Relaxed point defects in In3AlAs4 (P-43m)

Each is one defect in a periodic cell, named by the atoms that it adds and removes. Nearby atoms may have rearranged, and its site needn't be the most stable one. Unless it was free, the lattice is the bulk crystal's, which may come from another functional.

Co in place of one Al atom (Al5As24CoIn18, atomic moments summing to 1.9 μB), relaxed in r2SCAN+rVV10:
48
Lattice="-5.9717 -5.9717 5.9717 -5.9717 5.9717 5.9717 -5.9717 0 -11.9433" pbc="T T T"
As -7.437 1.444 -7.397
In -8.981 -3.05 -5.973
Al -5.999 0.004 -5.979
In -8.98 3.05 -5.99
As -10.556 -4.651 -4.573
As -7.432 -1.446 -4.562
As -4.562 1.435 -4.555
As -10.519 1.466 -4.556
In -11.933 -3.042 -3.009
In -5.977 -2.978 -2.996
In -8.972 0.004 -3.004
In -3.004 0.017 -3.001
In -11.941 3.049 -3.012
As -13.363 1.44 -1.469
As -10.523 -1.442 -1.45
As -4.555 -1.416 -1.436
As -7.406 1.422 -1.436
As -10.508 4.563 -1.424
In -8.961 -2.983 -0.004
Al -11.939 0.01 -0.013
Al -5.979 0.004 0.015
Co -0.004 0.002 0.001
In -8.957 2.983 -0.002
As -13.363 -1.415 1.433
As -7.397 -1.45 1.448
As -1.402 -1.307 1.402
As -10.505 1.423 1.437
As -7.405 4.563 1.423
As -4.557 1.44 1.46
In -11.938 -2.975 2.991
In -5.982 -3.044 3.009
In -14.911 0.018 2.996
In -8.942 0.003 3.002
In -3.017 -0.021 3.011
In -5.963 3.049 3.004
As -7.371 -4.65 4.58
As -4.568 -1.463 4.565
As -10.49 -1.439 4.56
As -13.356 1.438 4.551
As -7.392 1.468 4.551
In -8.939 -3.046 5.962
Al -11.921 0.01 5.977
Al -5.976 0.011 5.974
In -8.931 3.051 5.978
As -7.38 -1.465 7.379
As -10.477 1.446 7.4
In -8.931 -0.033 8.93
As -10.549 -1.311 10.548

Co in place of one Al atom (Al5As24CoIn18, charge +2), relaxed in r2SCAN+rVV10:
48
Lattice="-5.9717 -5.9717 5.9717 -5.9717 5.9717 5.9717 -5.9717 0 -11.9433" pbc="T T T"
In -8.939 0.025 -8.957
As -7.411 1.455 -7.39
In -8.965 -2.999 -5.996
Al -5.99 0.004 -5.949
In -8.989 3.019 -5.946
As -10.634 -4.671 -4.666
As -7.427 -1.446 -4.539
As -10.51 1.429 -4.543
As -4.529 1.428 -4.529
In -11.966 -3.003 -3.009
In -8.941 0.005 -2.969
In -2.987 -0.028 -2.974
In -11.904 3.017 -3.013
In -5.97 2.982 -2.984
As -10.504 -1.456 -1.457
As -13.377 1.449 -1.459
As -4.56 -1.415 -1.413
As -7.391 1.435 -1.416
As -10.528 4.569 -1.423
As -16.608 -1.289 -1.304
In -8.956 -2.996 -0.004
Al -11.935 0.001 -0.039
Al -5.983 0.005 0.038
Co -0.009 0.006 0.007
In -8.961 2.985 -0.004
As -1.325 -1.301 1.315
As -13.356 -1.42 1.411
As -10.522 1.433 1.415
As -7.392 4.566 1.419
As -7.408 -1.458 1.452
As -4.542 1.452 1.462
In -5.95 -3.002 3.002
In -14.928 -0.031 2.968
In -8.972 0.002 2.964
In -11.943 2.984 2.98
In -6.013 3.019 3.01
As -10.487 -1.447 4.534
As -4.537 -1.433 4.538
As -13.384 1.426 4.52
As -7.407 1.429 4.541
As -7.281 -4.669 4.663
Al -11.927 -0.001 5.944
In -8.93 3.016 5.941
In -8.948 -3.002 5.994
Al -5.973 0.007 5.972
As -7.41 -1.429 7.407
As -10.51 1.45 7.39
In -8.977 0.027 8.955

Co in place of one Al atom (Al5As24CoIn18, charge +4, atomic moments summing to 2.9 μB), loosely relaxed in r2SCAN+rVV10:
48
Lattice="-5.9717 -5.9717 5.9717 -5.9717 5.9717 5.9717 -5.9717 0 -11.9433" pbc="T T T"
As -7.435 1.428 -7.391
In -8.949 -3.051 -5.993
In -8.964 3.017 -5.965
Al -6.015 0.009 -5.937
As -10.66 -4.666 -4.674
As -13.351 -1.452 -4.562
As -10.521 1.456 -4.567
As -7.449 -1.454 -4.546
As -4.556 1.429 -4.526
In -11.979 -3.046 -3.003
In -8.969 0.017 -2.987
In -3.002 -0.013 -2.973
In -11.905 3.026 -3.018
As -10.509 -1.47 -1.477
As -13.353 1.434 -1.468
As -4.576 -1.403 -1.389
As -7.412 1.445 -1.429
As -10.537 4.61 -1.423
As -16.551 -1.25 -1.338
In -8.973 -3.009 -0.006
Al -11.887 0.013 -0.049
Al -6.025 0.007 0.034
In -8.937 3.028 -0.004
As -13.331 -1.393 1.385
As -1.369 -1.247 1.357
As -10.491 1.45 1.412
As -7.36 4.617 1.432
As -7.415 -1.475 1.469
As -4.571 1.429 1.463
In -14.909 -0.007 2.937
In -5.957 -3.053 2.994
In -11.948 -2.973 2.998
In -8.947 0.021 2.982
In -3.031 -0.02 3.024
In -11.928 2.995 2.956
In -5.994 3.014 3.001
As -10.482 -1.436 4.539
As -13.371 1.436 4.529
As -4.576 -1.472 4.572
As -7.385 1.455 4.565
As -7.292 -4.667 4.722
Al -11.898 0.023 5.936
In -8.978 -3.021 6.001
Al -5.973 0.007 5.974
In -8.937 3.018 5.959
Co -5.976 5.909 5.967
As -10.482 1.435 7.403
In -8.919 -0.023 8.918

Co in place of one Al atom (Al5As24CoIn18, charge -2, atomic moments summing to 1.8 μB), relaxed in r2SCAN+rVV10:
48
Lattice="-5.9717 -5.9717 5.9717 -5.9717 5.9717 5.9717 -5.9717 0 -11.9433" pbc="T T T"
As -10.539 -1.441 -7.374
As -7.393 1.424 -7.429
Al -5.97 0.011 -5.989
In -8.964 3.003 -6.04
In -9.013 -3.031 -5.914
As -10.615 -4.631 -4.636
As -7.408 -1.415 -4.557
As -4.538 1.435 -4.54
As -10.521 1.469 -4.546
In -11.885 -3.023 -3.037
In -5.98 -2.957 -2.976
In -8.974 0.016 -3.001
In -12.014 3.017 -3
In -2.938 0.074 -2.939
As -16.486 -1.382 -1.426
As -10.531 -1.41 -1.427
As -4.522 -1.419 -1.431
As -13.394 1.43 -1.424
As -7.4 1.442 -1.44
As -10.511 4.551 -1.448
In -8.961 -2.961 0
Al -11.963 0.016 0.007
Al -5.955 0.012 -0.005
In -8.959 3.005 -0.003
As -13.396 -1.419 1.43
As -7.388 -1.414 1.43
As -1.416 -1.368 1.411
As -10.516 1.445 1.441
As -4.52 1.426 1.42
As -7.408 4.55 1.449
In -14.98 0.073 2.938
In -11.939 -2.956 2.977
In -6.03 -3.024 3.037
In -2.995 -0.063 2.992
In -8.946 0.016 2.999
In -5.905 3.01 2.992
As -13.384 1.436 4.541
As -7.398 1.47 4.545
As -7.303 -4.631 4.636
As -10.514 -1.411 4.557
In -8.907 -3.029 5.908
Al -11.953 0.013 5.99
Al -5.975 0.012 5.972
In -8.947 3.011 6.041
Co -5.962 5.845 5.958
As -7.379 -1.445 7.374
As -10.524 1.429 7.424
In -8.947 -0.055 8.944

Co in place of one Al atom (Al5As24CoIn18, charge -3, atomic moments summing to 1.1 μB), loosely relaxed in r2SCAN+rVV10:
48
Lattice="-5.9717 -5.9717 5.9717 -5.9717 5.9717 5.9717 -5.9717 0 -11.9433" pbc="T T T"
As -7.428 1.412 -7.439
In -8.988 3.03 -6.065
Al -5.987 0.013 -6.008
In -9.021 -3.062 -5.914
As -10.634 -4.675 -4.643
As -7.414 -1.427 -4.561
As -4.56 1.444 -4.563
As -10.525 1.468 -4.554
In -11.883 -3.049 -3.033
In -5.976 -2.951 -2.965
In -8.977 0.023 -3.012
In -2.939 0.092 -2.963
In -12.034 3.034 -3.023
In -14.955 -0.119 -2.95
As -10.535 -1.401 -1.432
As -4.514 -1.41 -1.434
As -13.393 1.419 -1.44
As -7.398 1.435 -1.438
As -10.517 4.543 -1.446
In -8.966 -2.939 0.005
Al -11.969 0.019 0.009
Al -5.952 0.005 -0.002
In -8.959 3.004 -0.001
As -1.306 -1.306 1.305
As -13.404 -1.411 1.429
As -7.384 -1.416 1.449
As -10.52 1.444 1.444
As -4.517 1.407 1.428
As -7.397 4.542 1.445
In -2.959 -0.129 2.94
In -6.025 -3.061 3.042
In -11.947 -2.95 2.97
In -8.943 0.025 3.013
In -14.974 0.091 2.958
In -5.875 3.021 3.006
As -7.388 1.469 4.55
As -4.562 -1.456 4.561
As -10.517 -1.412 4.56
As -13.371 1.451 4.57
As -4.653 4.647 4.647
As -7.293 -4.676 4.655
In -8.905 -3.051 5.903
Al -11.939 0.023 6.008
Al -5.976 -0.007 5.975
In -8.916 3.042 6.053
As -7.387 -1.461 7.387
As -10.481 1.425 7.427
Co -11.926 -0.003 11.924

Co in place of one Al atom (Al5As24CoIn18, charge -1, atomic moments summing to 2.6 μB), relaxed in r2SCAN+rVV10:
48
Lattice="-5.9717 -5.9717 5.9717 -5.9717 5.9717 5.9717 -5.9717 0 -11.9433" pbc="T T T"
As -7.401 1.431 -7.419
Al -5.971 0.007 -5.987
In -8.977 2.997 -6.017
In -8.982 -3.003 -5.947
As -10.556 -4.578 -4.582
As -7.4 -1.421 -4.55
As -10.516 1.445 -4.542
As -4.542 1.429 -4.543
In -11.916 -2.999 -3.011
In -5.972 -2.973 -2.981
In -8.964 0.003 -2.993
In -2.964 0.032 -2.966
In -11.985 3.001 -3.003
As -10.522 -1.419 -1.424
As -4.528 -1.428 -1.428
As -13.388 1.429 -1.431
As -7.401 1.434 -1.436
As -10.516 4.543 -1.444
In -8.959 -2.981 -0.003
Al -11.959 0.009 0.004
Al -5.959 0.009 -0.003
In -8.959 2.995 -0.004
As -13.389 -1.43 1.426
As -7.395 -1.422 1.422
As -1.392 -1.391 1.39
As -10.514 1.434 1.434
As -4.528 1.431 1.429
As -7.403 4.54 1.441
In -11.943 -2.973 2.978
In -5.998 -2.998 3.008
In -14.952 0.032 2.961
In -8.951 0.001 2.99
In -2.97 -0.04 2.968
In -5.93 3.003 3.001
As -10.518 -1.42 4.549
As -4.546 -1.429 4.547
As -13.374 1.429 4.54
As -7.4 1.446 4.54
As -7.36 -4.578 4.579
In -8.935 -3.004 5.941
Co -5.975 -5.967 5.973
Al -11.948 0.007 5.986
Al -5.975 0.006 5.973
In -8.941 2.997 6.012
As -7.401 -1.431 7.397
As -10.516 1.431 7.416
In -8.976 -0.039 8.972
As -10.556 -1.386 10.556

Co in place of one Al atom (Al5As24CoIn18, charge +1, atomic moments summing to 1.2 μB), relaxed in r2SCAN+rVV10:
48
Lattice="-5.9717 -5.9717 5.9717 -5.9717 5.9717 5.9717 -5.9717 0 -11.9433" pbc="T T T"
In -8.973 -0.006 -8.933
As -10.529 -1.438 -7.382
As -7.418 1.45 -7.4
In -8.965 -3.018 -5.991
Al -11.943 0.02 -5.967
Al -5.987 0.016 -5.965
In -8.967 3.03 -5.981
Co -11.942 5.952 -5.969
As -10.588 -4.633 -4.631
As -7.423 -1.436 -4.554
As -10.509 1.462 -4.551
As -4.533 1.434 -4.53
In -11.949 -3.027 -3.019
In -5.973 -2.972 -2.992
In -8.956 0.007 -2.985
In -2.988 -0.009 -2.969
In -11.925 3.042 -3.019
As -10.517 -1.447 -1.452
As -13.367 1.455 -1.473
As -4.556 -1.415 -1.415
As -16.519 -1.295 -1.366
As -7.392 1.433 -1.425
As -10.515 4.571 -1.426
In -8.956 -2.983 0
Al -11.937 0.021 -0.029
Al -5.973 0.017 0.035
In -8.951 2.993 -0.001
As -13.354 -1.414 1.415
As -1.395 -1.29 1.379
As -10.51 1.435 1.428
As -7.389 4.573 1.433
As -7.394 -1.451 1.457
As -4.545 1.454 1.471
In -11.933 -2.971 2.992
In -5.959 -3.027 3.022
In -14.92 -0.011 2.968
In -8.953 0.007 2.987
In -5.97 3.04 3.016
As -13.379 1.437 4.529
As -7.395 1.463 4.55
As -7.333 -4.633 4.645
As -10.492 -1.428 4.558
In -8.948 -3.016 5.984
Al -11.926 0.023 5.968
In -8.934 3.032 5.973
As -7.384 -1.441 7.386
As -10.487 1.45 7.409
In -8.935 -0.017 8.936

Co in place of one Al atom (Al5As24CoIn18, charge +3, atomic moments summing to 0.7 μB), loosely relaxed in r2SCAN+rVV10:
48
Lattice="-5.9717 -5.9717 5.9717 -5.9717 5.9717 5.9717 -5.9717 0 -11.9433" pbc="T T T"
As -7.274 -1.275 -10.628
As -10.498 -1.429 -7.402
As -7.397 1.449 -7.396
Co -11.948 -5.959 -5.964
In -8.95 -2.986 -5.988
Al -11.94 -0.002 -5.971
Al -5.983 0 -5.938
In -8.972 2.999 -5.949
As -10.633 -4.652 -4.674
As -10.511 1.426 -4.552
As -7.412 -1.442 -4.521
As -4.522 1.431 -4.53
In -11.961 -2.994 -3.007
In -5.961 -2.986 -2.968
In -14.923 0.035 -2.975
In -8.942 0.009 -2.973
In -2.976 -0.007 -2.967
In -11.888 3.006 -3.011
As -10.502 -1.45 -1.454
As -13.365 1.463 -1.451
As -4.547 -1.395 -1.394
As -7.388 1.442 -1.427
As -10.521 4.581 -1.424
In -8.953 -2.986 -0.004
Al -11.918 0.015 -0.035
Al -5.992 0.018 0.04
In -8.954 2.972 -0.002
As -13.36 -1.399 1.399
As -10.515 1.441 1.428
As -7.392 4.581 1.426
As -7.403 -1.454 1.453
As -4.547 1.467 1.459
In -11.943 -2.987 2.97
In -5.947 -2.996 3.01
In -14.936 -0.01 2.963
In -8.962 0.008 2.976
In -2.985 0.034 2.976
In -6.019 3.016 3.013
As -10.493 -1.442 4.524
As -13.386 1.427 4.524
As -7.394 1.428 4.554
As -7.278 -4.651 4.677
Al -11.928 -0.003 5.939
In -8.941 2.995 5.947
In -8.957 -2.989 5.992
As -7.411 -1.424 7.405
As -10.517 1.444 7.401
As -10.643 -1.264 10.643
